Relaxed point defects in CuAsS (Pnma)

Each is one defect in a periodic cell, named by the atoms that it adds and removes. Nearby atoms may have rearranged, and its site needn't be the most stable one. Unless it was free, the lattice is the bulk crystal's, which may come from another functional.

One Cu vacancy (As24Cu23S24, charge -1), loosely relaxed in r2SCAN:
71
Lattice="0 0 -10.8187 0 -11.3097 0 -11.3402 0 0" pbc="T T T"
Cu -9.392 -6.635 -10.479
Cu -9.388 -2.8 -10.477
As -5.499 -10.368 -9.971
As -5.523 -6.606 -10.004
As -5.524 -2.822 -10.002
S -1.855 -10.354 -9.886
S -1.906 -6.584 -9.892
S -1.905 -2.812 -9.887
S -7.539 -10.372 -9.073
S -7.591 -6.605 -9.061
S -7.589 -2.831 -9.058
As -11.105 -10.36 -8.98
As -11.193 -6.599 -8.927
As -11.19 -2.81 -8.929
Cu -3.648 -10.351 -8.465
Cu -3.697 -6.594 -8.479
Cu -3.698 -2.82 -8.476
Cu -7.623 -8.512 -7.772
Cu -7.643 -4.714 -7.76
Cu -7.624 -0.919 -7.772
As -0.127 -8.515 -7.314
As -0.147 -4.707 -7.296
As -0.124 -0.904 -7.315
S -3.759 -8.469 -7.172
S -3.763 -4.705 -7.18
S -3.759 -0.931 -7.18
S -9.416 -8.488 -6.343
S -9.43 -4.722 -6.342
S -9.413 -0.95 -6.345
As -5.825 -8.475 -6.22
As -5.824 -4.705 -6.225
As -5.822 -0.94 -6.223
Cu -1.953 -8.481 -5.789
Cu -1.969 -4.7 -5.781
Cu -1.954 -0.924 -5.794
Cu -9.37 -10.369 -5.039
Cu -9.375 -6.606 -5.04
Cu -9.374 -2.829 -5.045
As -5.531 -10.367 -4.58
As -5.521 -6.592 -4.583
As -5.519 -2.828 -4.585
S -1.916 -10.355 -4.48
S -1.908 -6.587 -4.492
S -1.912 -2.809 -4.492
S -7.59 -10.378 -3.623
S -7.588 -6.613 -3.633
S -7.585 -2.834 -3.641
As -11.201 -10.361 -3.524
As -11.198 -6.609 -3.526
As -11.197 -2.813 -3.532
Cu -3.702 -10.358 -3.059
Cu -3.692 -6.596 -3.068
Cu -3.694 -2.82 -3.067
Cu -7.698 -8.485 -2.31
Cu -7.646 -4.716 -2.342
Cu -7.689 -0.963 -2.317
As -0.117 -8.482 -1.879
As -0.139 -4.711 -1.899
As -0.12 -0.944 -1.881
S -3.77 -8.47 -1.757
S -3.749 -4.704 -1.766
S -3.764 -0.934 -1.761
S -9.468 -8.535 -0.896
S -9.434 -4.72 -0.926
S -9.463 -0.916 -0.909
As -5.84 -8.498 -0.811
As -5.818 -4.709 -0.821
As -5.834 -0.931 -0.813
Cu -1.963 -8.478 -0.374
Cu -1.955 -4.697 -0.367
Cu -1.961 -0.932 -0.373

One As vacancy (As23Cu24S24, charge -1), loosely relaxed in r2SCAN:
71
Lattice="0 0 -10.8187 0 -11.3097 0 -11.3402 0 0" pbc="T T T"
Cu -9.035 -10.383 -10.793
Cu -9.429 -6.596 -10.377
Cu -9.398 -2.878 -10.404
As -5.531 -6.598 -9.987
As -5.503 -2.839 -9.993
As -5.537 -10.373 -9.931
S -1.926 -6.57 -9.889
S -1.88 -2.773 -9.881
S -1.802 -10.302 -9.801
S -7.648 -10.404 -9.051
S -7.572 -2.851 -9.052
S -7.596 -6.622 -9.035
As -11.243 -6.701 -8.862
As -11.185 -2.73 -8.87
Cu -3.619 -10.32 -8.508
Cu -3.701 -6.588 -8.462
Cu -3.667 -2.801 -8.464
Cu -7.699 -8.524 -7.74
Cu -7.669 -4.731 -7.747
Cu -7.678 -0.983 -7.734
As -0.184 -8.724 -7.45
As -0.031 -0.664 -7.494
As -0.171 -4.702 -7.316
S -3.772 -8.471 -7.159
S -3.764 -4.696 -7.162
S -3.712 -0.911 -7.178
S -9.513 -8.508 -6.363
S -9.463 -4.746 -6.335
S -9.427 -1 -6.292
As -5.795 -0.944 -6.251
As -5.839 -8.494 -6.233
As -5.832 -4.704 -6.217
Cu -1.793 -0.897 -5.921
Cu -1.91 -8.496 -5.828
Cu -1.951 -4.675 -5.762
Cu -9.37 -10.373 -5.08
Cu -9.402 -6.636 -5.051
Cu -9.376 -2.87 -5.005
As -5.534 -10.373 -4.589
As -5.543 -6.602 -4.588
As -5.509 -2.815 -4.584
S -1.927 -10.371 -4.464
S -1.908 -6.599 -4.514
S -1.891 -2.765 -4.513
S -7.595 -10.39 -3.631
S -7.607 -6.637 -3.637
S -7.57 -2.858 -3.619
As -11.215 -10.361 -3.521
As -11.219 -6.617 -3.516
As -11.205 -2.817 -3.508
Cu -3.694 -6.582 -3.073
Cu -3.65 -2.785 -3.068
Cu -3.712 -10.354 -3.049
Cu -7.675 -8.516 -2.315
Cu -7.652 -4.749 -2.327
Cu -7.643 -0.958 -2.326
As -0.222 -8.487 -1.867
As -0.15 -4.705 -1.876
As -0.185 -0.925 -1.866
S -3.788 -8.457 -1.77
S -3.729 -4.682 -1.771
S -3.746 -0.917 -1.74
S -9.488 -8.443 -0.919
S -9.442 -4.744 -0.911
S -9.454 -1.02 -0.929
As -5.831 -8.497 -0.788
As -5.804 -4.719 -0.82
As -5.808 -0.941 -0.791
Cu -2.03 -8.527 -0.288
Cu -1.949 -4.668 -0.336
Cu -1.978 -0.825 -0.264

One As vacancy (As23Cu24S24, charge -3), relaxed in r2SCAN:
71
Lattice="0 0 -10.8187 0 -11.3097 0 -11.3402 0 0" pbc="T T T"
Cu -9.443 -6.575 -10.357
Cu -9.436 -2.877 -10.367
As -5.524 -6.588 -9.976
As -5.524 -2.819 -9.971
As -5.529 -10.358 -9.904
S -1.891 -10.364 -9.866
S -1.902 -6.597 -9.883
S -1.9 -2.816 -9.887
S -7.668 -10.392 -9.075
S -7.602 -6.635 -9.034
S -7.603 -2.846 -9.03
As -11.225 -6.711 -8.817
As -11.216 -2.732 -8.826
Cu -3.638 -10.343 -8.476
Cu -3.689 -6.609 -8.468
Cu -3.68 -2.799 -8.466
Cu -7.694 -8.526 -7.721
Cu -7.683 -4.74 -7.741
Cu -7.668 -0.944 -7.725
As -0.041 -0.592 -7.567
As -0.084 -8.786 -7.488
As -0.181 -4.717 -7.327
S -3.767 -4.697 -7.168
S -3.704 -0.914 -7.154
S -3.708 -8.467 -7.136
S -9.455 -8.467 -6.29
As -5.817 -8.506 -6.251
S -9.467 -4.718 -6.32
S -9.441 -0.951 -6.314
As -5.798 -0.954 -6.253
As -5.844 -4.733 -6.231
Cu -1.759 -0.892 -5.951
Cu -1.799 -8.481 -5.884
Cu -1.959 -4.686 -5.779
Cu -9.361 -10.367 -5.041
Cu -9.395 -6.598 -5.007
Cu -9.394 -2.816 -5.031
As -5.518 -10.388 -4.598
As -5.531 -6.627 -4.597
As -5.531 -2.845 -4.6
S -1.898 -10.35 -4.478
S -1.907 -6.597 -4.495
S -1.905 -2.76 -4.514
S -7.573 -10.37 -3.613
S -7.582 -6.605 -3.612
S -7.586 -2.83 -3.623
As -11.204 -10.364 -3.512
As -11.216 -6.6 -3.507
As -11.212 -2.812 -3.524
Cu -3.69 -10.368 -3.063
Cu -3.696 -6.598 -3.076
Cu -3.692 -2.833 -3.085
Cu -7.65 -8.491 -2.3
Cu -7.647 -4.712 -2.321
Cu -7.652 -0.94 -2.306
As -0.218 -8.489 -1.866
As -0.159 -4.713 -1.877
As -0.218 -0.945 -1.872
S -3.787 -8.472 -1.778
S -3.749 -4.712 -1.763
S -3.79 -0.956 -1.783
S -9.482 -8.425 -0.925
S -9.447 -4.732 -0.91
S -9.483 -1.03 -0.929
As -5.821 -8.487 -0.771
As -5.818 -4.696 -0.797
As -5.821 -0.916 -0.774
Cu -2.007 -8.536 -0.313
Cu -1.951 -4.705 -0.344
Cu -2.012 -0.881 -0.315
Cu -9.033 -10.381 -0.012

One As vacancy (As23Cu24S24, charge -2, atomic moments summing to 0.8 μB), relaxed in r2SCAN:
71
Lattice="0 0 -10.8187 0 -11.3097 0 -11.3402 0 0" pbc="T T T"
Cu -9.038 -10.381 -10.809
Cu -9.441 -6.585 -10.37
Cu -9.404 -2.877 -10.39
As -5.536 -6.595 -9.981
As -5.513 -2.832 -9.983
As -5.534 -10.367 -9.921
S -1.914 -6.578 -9.886
S -1.884 -2.789 -9.881
S -1.837 -10.323 -9.822
S -7.657 -10.399 -9.062
S -7.607 -6.628 -9.032
S -7.584 -2.848 -9.036
As -11.19 -2.73 -8.853
As -11.235 -6.702 -8.84
Cu -3.631 -10.327 -8.496
Cu -3.699 -6.595 -8.47
Cu -3.671 -2.796 -8.466
Cu -7.697 -8.526 -7.732
Cu -7.673 -4.736 -7.741
Cu -7.671 -0.964 -7.728
As -0.141 -8.754 -7.467
As -0.028 -0.635 -7.525
As -0.181 -4.707 -7.32
S -3.749 -8.466 -7.153
S -3.764 -4.696 -7.17
S -3.703 -0.911 -7.167
S -9.487 -8.495 -6.332
S -9.468 -4.74 -6.333
S -9.429 -0.981 -6.296
As -5.793 -0.948 -6.252
As -5.83 -8.496 -6.239
As -5.833 -4.713 -6.222
Cu -1.868 -8.49 -5.855
Cu -1.77 -0.9 -5.935
Cu -1.957 -4.679 -5.768
Cu -9.365 -10.372 -5.057
Cu -9.4 -6.627 -5.038
Cu -9.382 -2.856 -5.018
As -5.528 -10.381 -4.594
As -5.542 -6.611 -4.592
As -5.524 -2.828 -4.59
S -1.911 -10.365 -4.473
S -1.908 -6.6 -4.505
S -1.896 -2.764 -4.509
S -7.584 -10.382 -3.62
S -7.601 -6.626 -3.628
S -7.581 -2.849 -3.618
As -11.209 -10.36 -3.516
As -11.216 -6.611 -3.515
As -11.204 -2.815 -3.516
Cu -3.7 -10.364 -3.06
Cu -3.698 -6.588 -3.076
Cu -3.672 -2.798 -3.076
Cu -7.668 -8.507 -2.305
Cu -7.648 -4.738 -2.324
Cu -7.646 -0.953 -2.317
As -0.227 -8.487 -1.866
As -0.157 -4.711 -1.88
As -0.2 -0.934 -1.87
S -3.789 -8.466 -1.778
S -3.736 -4.692 -1.771
S -3.758 -0.932 -1.752
S -9.491 -8.434 -0.923
S -9.446 -4.737 -0.914
S -9.468 -1.023 -0.93
As -5.828 -8.491 -0.783
As -5.807 -4.709 -0.811
As -5.812 -0.929 -0.785
Cu -2.026 -8.528 -0.297
Cu -1.949 -4.679 -0.34
Cu -1.984 -0.841 -0.277

One interstitial Cu atom (As24Cu25S24, charge +1), relaxed in r2SCAN:
73
Lattice="0 0 -10.8187 0 -11.3097 0 -11.3402 0 0" pbc="T T T"
Cu -9.423 -10.517 -10.522
Cu -9.437 -6.455 -10.513
Cu -9.365 -2.836 -10.444
As -5.447 -10.385 -10.012
As -5.445 -6.583 -10.008
As -5.493 -2.836 -10.002
S -1.881 -10.362 -9.896
S -1.886 -6.58 -9.898
S -1.886 -2.816 -9.87
Cu -8.461 -8.484 -9.748
S -7.569 -2.837 -9.067
S -7.519 -10.419 -9.036
S -7.523 -6.552 -9.039
As -11.18 -10.385 -8.924
As -11.186 -6.582 -8.923
As -11.172 -2.83 -8.921
Cu -3.65 -10.365 -8.465
Cu -3.649 -6.59 -8.462
Cu -3.682 -2.827 -8.473
Cu -7.632 -4.646 -7.696
Cu -7.632 -1.011 -7.705
Cu -7.561 -8.454 -7.53
As -0.12 -8.488 -7.295
As -0.13 -4.707 -7.283
As -0.126 -0.954 -7.284
S -3.696 -8.476 -7.182
S -3.731 -4.703 -7.182
S -3.729 -0.939 -7.185
S -9.426 -8.494 -6.292
S -9.421 -4.726 -6.324
S -9.416 -0.949 -6.325
As -5.713 -8.484 -6.167
As -5.782 -4.715 -6.223
As -5.781 -0.943 -6.228
Cu -1.923 -8.473 -5.767
Cu -1.954 -4.702 -5.772
Cu -1.953 -0.938 -5.773
Cu -9.35 -10.385 -5.024
Cu -9.354 -6.597 -5.027
Cu -9.358 -2.834 -5.044
As -5.466 -10.395 -4.57
As -5.469 -6.581 -4.568
As -5.49 -2.831 -4.599
S -1.888 -10.359 -4.488
S -1.889 -6.584 -4.487
S -1.905 -2.817 -4.489
S -7.552 -2.845 -3.664
S -7.538 -10.388 -3.647
S -7.542 -6.61 -3.649
As -11.185 -10.368 -3.523
As -11.185 -6.591 -3.524
As -11.194 -2.825 -3.542
Cu -3.68 -2.826 -3.063
Cu -3.649 -10.373 -3.046
Cu -3.65 -6.584 -3.047
Cu -7.577 -8.496 -2.382
Cu -7.599 -4.721 -2.37
Cu -7.6 -0.969 -2.368
As -0.182 -8.484 -1.908
As -0.147 -4.701 -1.903
As -0.149 -0.955 -1.9
S -3.734 -8.476 -1.776
S -3.725 -4.697 -1.76
S -3.727 -0.948 -1.763
S -9.419 -8.501 -1.024
S -9.411 -4.667 -0.993
S -9.412 -1.013 -0.992
As -5.787 -8.482 -0.807
As -5.79 -4.709 -0.826
As -5.789 -0.955 -0.824
Cu -1.961 -8.475 -0.354
Cu -1.942 -4.685 -0.355
Cu -1.947 -0.952 -0.355

One interstitial Cu atom (As24Cu25S24, charge -1), loosely relaxed in r2SCAN:
73
Lattice="0 0 -10.8187 0 -11.3097 0 -11.3402 0 0" pbc="T T T"
Cu -9.366 -2.847 -10.452
Cu -9.367 -6.579 -10.414
As -5.558 -6.707 -9.973
As -5.522 -2.839 -10.002
As -5.805 -10.448 -9.89
S -2.001 -10.293 -9.932
S -1.889 -2.764 -9.867
S -1.886 -6.52 -9.808
S -7.606 -6.61 -8.984
S -7.586 -2.793 -9.044
As -10.755 -10.369 -8.883
As -11.162 -6.598 -8.883
As -11.161 -2.811 -8.928
S -8.488 -10.376 -8.632
Cu -3.779 -10.376 -8.556
Cu -3.727 -6.636 -8.47
Cu -3.695 -2.814 -8.486
Cu -7.621 -4.68 -7.763
Cu -7.769 -8.45 -7.629
Cu -7.734 -0.986 -7.629
As -0.101 -8.521 -7.272
As -0.121 -4.695 -7.297
As -0.079 -0.928 -7.285
S -3.765 -8.51 -7.189
S -3.745 -4.71 -7.216
S -3.758 -0.924 -7.207
S -9.406 -4.691 -6.347
As -5.804 -4.704 -6.263
As -5.825 -8.502 -6.248
As -5.812 -0.929 -6.248
S -9.504 -8.377 -6.136
S -9.48 -1.052 -6.148
Cu -1.966 -8.499 -5.785
Cu -1.95 -4.668 -5.818
Cu -1.951 -0.983 -5.824
Cu -9.354 -10.369 -5.041
Cu -9.37 -6.463 -4.943
Cu -9.395 -2.932 -4.912
As -5.479 -10.373 -4.595
As -5.502 -6.588 -4.637
S -1.861 -6.562 -4.56
As -5.515 -2.836 -4.622
S -1.843 -10.405 -4.535
S -1.928 -2.827 -4.474
S -7.543 -10.411 -3.65
S -7.53 -6.596 -3.635
S -7.551 -2.889 -3.623
As -11.169 -10.36 -3.516
As -11.203 -6.542 -3.49
As -11.234 -2.842 -3.474
Cu -3.674 -6.458 -3.165
Cu -3.621 -10.364 -3.054
Cu -3.73 -2.864 -3.08
Cu -7.576 -8.505 -2.425
Cu -7.612 -0.993 -2.374
Cu -7.624 -4.748 -2.309
S -3.343 -8.373 -2.028
As -0.07 -8.451 -1.859
As -0.19 -0.929 -1.878
As -0.193 -4.706 -1.831
S -3.782 -0.967 -1.815
S -3.77 -4.699 -1.726
S -9.313 -8.39 -1.005
S -9.428 -1.027 -1.014
S -9.442 -4.728 -0.938
As -5.833 -4.774 -0.77
As -5.843 -0.948 -0.805
As -5.932 -8.637 -0.704
Cu -2.015 -0.875 -0.359
Cu -1.783 -8.329 -0.309
Cu -1.983 -4.666 -0.309
Cu -3.88 -9.643 -0.241
Cu -9.201 -10.371 -0.014

One interstitial Cu atom (As24Cu25S24, charge -3), loosely relaxed in r2SCAN:
73
Lattice="0 0 -10.8187 0 -11.3097 0 -11.3402 0 0" pbc="T T T"
Cu -9.159 -10.308 -10.679
Cu -9.185 -6.663 -10.683
Cu -9.34 -2.83 -10.45
As -5.664 -10.261 -10.136
As -5.583 -6.829 -10.126
As -5.488 -2.854 -10.044
S -1.875 -2.812 -9.891
S -1.962 -10.35 -9.822
S -1.952 -6.597 -9.821
Cu -7.453 -8.431 -9.696
As -11.022 -10.338 -9
As -11.011 -6.608 -8.978
S -7.545 -2.818 -9.05
As -11.155 -2.828 -8.937
Cu -3.848 -10.336 -8.625
Cu -3.811 -6.64 -8.577
S -8.437 -10.283 -8.517
S -8.453 -6.599 -8.515
Cu -3.683 -2.832 -8.506
Cu -7.697 -4.645 -7.689
Cu -7.659 -0.944 -7.739
As -0.157 -8.479 -7.347
As -0.09 -4.725 -7.334
S -3.727 -0.905 -7.259
As -0.068 -0.921 -7.344
S -3.814 -8.49 -7.215
Cu -7.892 -8.439 -7.235
S -3.738 -4.742 -7.245
As -5.796 -4.725 -6.291
As -5.776 -0.94 -6.299
As -5.828 -8.481 -6.196
S -9.481 -4.589 -6.203
S -9.44 -1.024 -6.235
S -9.732 -8.47 -5.949
Cu -1.931 -0.984 -5.868
Cu -2.016 -8.481 -5.829
Cu -1.937 -4.685 -5.849
Cu -9.35 -10.475 -4.968
Cu -9.38 -6.464 -4.966
Cu -9.405 -2.789 -4.86
As -5.477 -2.841 -4.66
As -5.44 -10.409 -4.629
S -1.802 -10.4 -4.586
As -5.46 -6.573 -4.62
S -1.836 -6.566 -4.561
S -1.874 -2.827 -4.515
S -7.49 -10.427 -3.676
S -7.515 -6.566 -3.68
S -7.508 -2.843 -3.641
As -11.171 -10.379 -3.455
As -11.194 -6.539 -3.448
As -11.219 -2.798 -3.422
Cu -3.573 -10.47 -3.156
Cu -3.614 -6.561 -3.123
Cu -3.679 -2.875 -3.128
Cu -7.357 -8.489 -2.494
Cu -7.569 -4.711 -2.341
Cu -7.541 -0.973 -2.342
S -3.387 -8.521 -2.002
As -0.065 -8.468 -1.819
S -3.726 -4.714 -1.786
As -0.175 -4.696 -1.8
S -3.657 -1.008 -1.832
As -0.146 -0.92 -1.797
S -9.205 -8.488 -1.156
As -5.46 -8.527 -1.024
S -9.383 -4.695 -0.973
S -9.353 -0.976 -0.971
As -5.8 -4.838 -0.78
As -5.734 -0.9 -0.824
Cu -1.894 -8.476 -0.283
Cu -1.999 -4.758 -0.3
Cu -1.978 -0.881 -0.306

One interstitial Cu atom (As24Cu25S24, charge -2, atomic moments summing to 0.7 μB), loosely relaxed in r2SCAN:
73
Lattice="0 0 -10.8187 0 -11.3097 0 -11.3402 0 0" pbc="T T T"
Cu -9.23 -10.332 -10.652
Cu -9.225 -6.67 -10.649
Cu -9.349 -2.844 -10.454
As -5.503 -10.153 -10.141
As -5.518 -6.807 -10.137
As -5.505 -2.822 -10.018
S -1.893 -2.807 -9.889
S -1.96 -10.338 -9.847
S -1.961 -6.587 -9.834
Cu -7.28 -8.499 -9.668
S -7.561 -2.838 -9.051
As -11.1 -10.361 -9.019
As -11.097 -6.631 -9.012
As -11.165 -2.839 -8.952
S -8.307 -10.329 -8.589
S -8.303 -6.659 -8.58
Cu -3.769 -10.324 -8.533
Cu -3.784 -6.635 -8.531
Cu -3.69 -2.825 -8.491
Cu -7.679 -4.677 -7.713
Cu -7.656 -0.986 -7.72
As -0.089 -4.744 -7.353
Cu -7.884 -8.499 -7.257
As -0.166 -8.498 -7.347
As -0.082 -0.942 -7.349
S -3.794 -8.474 -7.167
S -3.749 -4.727 -7.232
S -3.744 -0.913 -7.237
As -5.809 -4.716 -6.278
S -9.446 -1.032 -6.251
As -5.796 -0.946 -6.275
As -5.83 -8.489 -6.178
S -9.464 -4.624 -6.247
S -9.717 -8.49 -5.98
Cu -1.932 -4.666 -5.862
Cu -1.935 -0.988 -5.861
Cu -1.986 -8.481 -5.789
Cu -9.355 -10.486 -4.976
Cu -9.372 -6.487 -4.984
Cu -9.413 -2.822 -4.892
As -5.459 -10.412 -4.61
S -1.805 -10.412 -4.575
As -5.471 -6.569 -4.615
S -1.816 -6.546 -4.575
As -5.493 -2.835 -4.63
S -1.917 -2.823 -4.497
S -7.512 -10.414 -3.66
S -7.525 -6.564 -3.67
S -7.536 -2.837 -3.634
As -11.171 -10.389 -3.464
As -11.18 -6.532 -3.465
As -11.241 -2.805 -3.449
Cu -3.583 -10.452 -3.155
Cu -3.604 -6.519 -3.158
Cu -3.707 -2.83 -3.078
Cu -7.37 -8.482 -2.47
Cu -7.587 -4.706 -2.337
Cu -7.605 -0.965 -2.34
S -3.334 -8.483 -2.043
As -0.04 -8.465 -1.841
S -3.74 -4.702 -1.775
As -0.168 -4.695 -1.819
S -3.765 -0.954 -1.775
As -0.187 -0.934 -1.825
S -9.207 -8.503 -1.121
As -5.395 -8.48 -1.082
S -9.395 -4.713 -0.962
S -9.415 -0.986 -0.965
As -5.808 -4.784 -0.781
As -5.828 -0.862 -0.781
Cu -1.861 -8.458 -0.308
Cu -1.989 -4.737 -0.32
Cu -2.013 -0.89 -0.325

One interstitial As atom (As25Cu24S24, charge +1), loosely relaxed in r2SCAN:
73
Lattice="0 0 -10.8187 0 -11.3097 0 -11.3402 0 0" pbc="T T T"
Cu -9.609 -10.372 -10.68
Cu -9.396 -6.583 -10.481
Cu -9.419 -2.819 -10.504
As -5.368 -10.287 -10.21
As -5.498 -6.579 -10.038
As -5.504 -2.777 -10.039
S -1.94 -10.365 -9.885
S -1.917 -6.605 -9.902
S -1.92 -2.802 -9.903
As -7.636 -10.039 -9.506
S -7.594 -6.535 -9.112
S -7.607 -2.871 -9.142
As -11.208 -2.819 -8.955
As -11.222 -10.379 -8.95
As -11.208 -6.613 -8.949
Cu -3.722 -10.365 -8.462
Cu -3.696 -6.598 -8.482
Cu -3.707 -2.825 -8.493
Cu -7.677 -8.307 -7.762
Cu -7.608 -4.668 -7.751
S -7.271 -10.583 -7.473
Cu -7.771 -1.502 -7.422
As -0.185 -8.48 -7.322
As -0.133 -4.716 -7.332
As -0.234 -0.979 -7.32
S -3.784 -8.473 -7.191
S -3.745 -4.703 -7.204
S -3.804 -0.951 -7.192
S -9.417 -4.748 -6.382
S -9.513 -8.428 -6.318
As -5.795 -8.393 -6.164
As -5.787 -4.732 -6.22
S -9.629 -1.061 -6.195
As -5.771 -1.115 -6.106
Cu -1.996 -8.465 -5.792
Cu -1.948 -4.677 -5.825
Cu -2.033 -0.962 -5.776
Cu -9.404 -10.361 -5.093
Cu -9.391 -6.565 -5.024
Cu -9.364 -2.961 -4.99
As -5.559 -10.376 -4.592
S -1.932 -10.365 -4.535
As -5.479 -6.554 -4.548
S -1.907 -6.556 -4.549
As -5.444 -2.962 -4.509
S -1.886 -2.83 -4.496
S -7.621 -10.364 -3.666
S -7.578 -6.585 -3.66
As -11.228 -10.357 -3.57
S -7.546 -2.869 -3.636
As -11.229 -6.572 -3.542
As -11.198 -2.865 -3.5
Cu -3.703 -10.363 -3.095
Cu -3.634 -6.533 -3.087
Cu -3.613 -2.884 -3.03
Cu -7.647 -8.473 -2.387
Cu -7.643 -0.955 -2.417
Cu -7.648 -4.733 -2.332
As -0.2 -8.465 -1.954
S -3.678 -8.439 -1.882
As -0.178 -4.728 -1.87
As -0.166 -0.942 -1.932
S -3.725 -0.956 -1.836
S -3.727 -4.723 -1.718
S -9.487 -8.432 -1.029
As -5.732 -8.431 -0.957
S -9.439 -0.975 -1.008
S -9.452 -4.715 -0.95
As -5.792 -0.916 -0.911
As -5.808 -4.685 -0.822
Cu -1.983 -8.493 -0.371
Cu -1.975 -0.927 -0.391
Cu -1.958 -4.704 -0.315

One interstitial As atom (As25Cu24S24, charge -1), loosely relaxed in r2SCAN:
73
Lattice="0 0 -10.8187 0 -11.3097 0 -11.3402 0 0" pbc="T T T"
Cu -2.231 -8.474 -10.771
Cu -9.313 -10.418 -10.517
Cu -9.311 -6.549 -10.474
Cu -9.399 -2.831 -10.446
As -5.555 -10.352 -9.992
As -5.551 -6.63 -9.993
As -5.535 -2.836 -10.008
S -1.915 -2.815 -9.905
S -1.896 -10.448 -9.772
S -1.897 -6.492 -9.782
S -7.595 -2.83 -9.058
S -7.564 -10.427 -8.955
S -7.549 -6.542 -8.942
As -11.215 -2.824 -8.918
As -11.14 -10.431 -8.833
As -11.151 -6.527 -8.835
Cu -3.732 -10.381 -8.45
Cu -3.73 -6.594 -8.454
Cu -3.711 -2.829 -8.515
Cu -7.657 -8.488 -7.748
Cu -7.641 -4.651 -7.692
Cu -7.624 -0.998 -7.701
S -3.788 -8.483 -7.178
As -0.165 -8.48 -7.248
S -3.782 -4.684 -7.2
As -0.206 -4.639 -7.235
S -3.775 -0.978 -7.195
As -0.193 -1.031 -7.236
S -9.445 -8.484 -6.317
S -9.462 -4.651 -6.331
S -9.445 -1.007 -6.344
As -5.834 -8.471 -6.219
As -5.803 -4.672 -6.199
As -5.799 -0.954 -6.199
Cu -2.035 -4.641 -5.766
Cu -2.021 -1.059 -5.768
Cu -2.024 -8.487 -5.733
Cu -9.401 -10.415 -5.117
Cu -9.401 -6.552 -5.11
Cu -9.382 -2.821 -4.971
As -5.499 -10.371 -4.595
S -1.948 -10.446 -4.566
As -5.497 -6.579 -4.601
S -1.942 -6.537 -4.547
As -5.499 -2.82 -4.543
S -1.955 -2.846 -4.379
S -7.591 -10.483 -3.745
S -7.586 -6.518 -3.742
As -11.221 -10.389 -3.598
As -11.213 -6.573 -3.584
S -7.569 -2.846 -3.618
As -11.214 -2.825 -3.484
Cu -3.662 -10.316 -3.055
Cu -3.671 -6.638 -3.05
Cu -3.723 -2.817 -2.966
Cu -7.613 -8.501 -2.764
Cu -7.637 -4.719 -2.33
Cu -7.63 -0.967 -2.328
As -0.639 -8.489 -2.207
As -0.154 -4.734 -1.88
As -0.159 -0.915 -1.884
S -3.717 -8.473 -1.664
S -3.772 -4.734 -1.741
S -3.772 -0.897 -1.74
S -9.431 -0.968 -0.952
As -5.887 -8.492 -0.893
S -9.43 -4.708 -0.943
As -5.836 -4.737 -0.795
As -5.835 -0.931 -0.79
S -8.536 -8.472 -0.744
Cu -1.97 -4.702 -0.367
Cu -1.969 -0.931 -0.364
As -10.815 -8.493 -0.214

One interstitial As atom (As25Cu24S24, charge -3), loosely relaxed in r2SCAN:
73
Lattice="0 0 -10.8187 0 -11.3097 0 -11.3402 0 0" pbc="T T T"
Cu -9.197 -6.574 -10.652
Cu -9.382 -2.849 -10.489
Cu -9.37 -10.377 -10.44
As -5.115 -6.532 -10.225
As -7.019 -7.893 -10.087
As -5.634 -10.213 -10.039
As -5.491 -2.785 -10.039
S -1.948 -10.397 -9.769
S -1.88 -6.608 -9.798
S -1.881 -2.831 -9.846
S -7.578 -2.935 -9.109
S -7.654 -10.638 -8.959
As -11.027 -6.644 -8.995
As -11.188 -10.407 -8.901
As -11.148 -2.87 -8.918
Cu -3.853 -10.415 -8.525
S -8.316 -6.513 -8.481
Cu -3.714 -2.784 -8.502
Cu -3.563 -6.593 -8.307
Cu -7.752 -8.644 -7.723
Cu -7.619 -1.172 -7.673
Cu -7.702 -4.579 -7.573
As -0.15 -8.534 -7.288
As -0.134 -4.782 -7.339
As -0.129 -1.002 -7.299
S -3.77 -8.52 -7.167
S -3.763 -4.66 -7.177
S -3.742 -0.94 -7.154
As -5.851 -8.529 -6.267
S -9.426 -1.011 -6.308
S -9.518 -8.642 -6.204
As -5.823 -4.669 -6.216
S -9.543 -4.649 -6.182
As -5.801 -0.999 -6.213
Cu -1.975 -8.489 -5.763
Cu -1.95 -4.729 -5.811
Cu -1.939 -0.997 -5.801
Cu -9.425 -6.65 -5.093
Cu -9.392 -10.506 -4.928
Cu -9.403 -2.784 -4.913
As -5.532 -10.397 -4.61
As -5.519 -6.606 -4.636
As -5.5 -2.835 -4.557
S -1.89 -10.422 -4.543
S -1.903 -6.581 -4.496
S -1.884 -2.845 -4.486
S -7.615 -6.557 -3.746
S -7.561 -10.414 -3.592
S -7.564 -2.818 -3.609
As -11.233 -10.419 -3.479
As -11.205 -6.662 -3.511
As -11.218 -2.832 -3.444
Cu -3.692 -10.476 -3.157
Cu -3.676 -2.753 -3.088
Cu -3.692 -6.552 -3.039
Cu -7.623 -8.46 -2.469
Cu -7.544 -4.728 -2.357
Cu -7.613 -0.979 -2.253
S -3.421 -8.633 -1.893
As -0.148 -4.771 -1.861
As -0.186 -8.551 -1.849
S -3.63 -4.607 -1.804
As -0.232 -0.968 -1.829
S -3.798 -0.933 -1.714
As -5.451 -7.669 -1.568
S -9.416 -8.54 -1.029
S -9.375 -4.698 -1.025
S -9.478 -0.963 -0.946
As -5.72 -4.647 -0.841
As -5.851 -0.867 -0.694
Cu -1.932 -4.757 -0.303
Cu -2.024 -0.928 -0.293
Cu -1.928 -8.509 -0.211
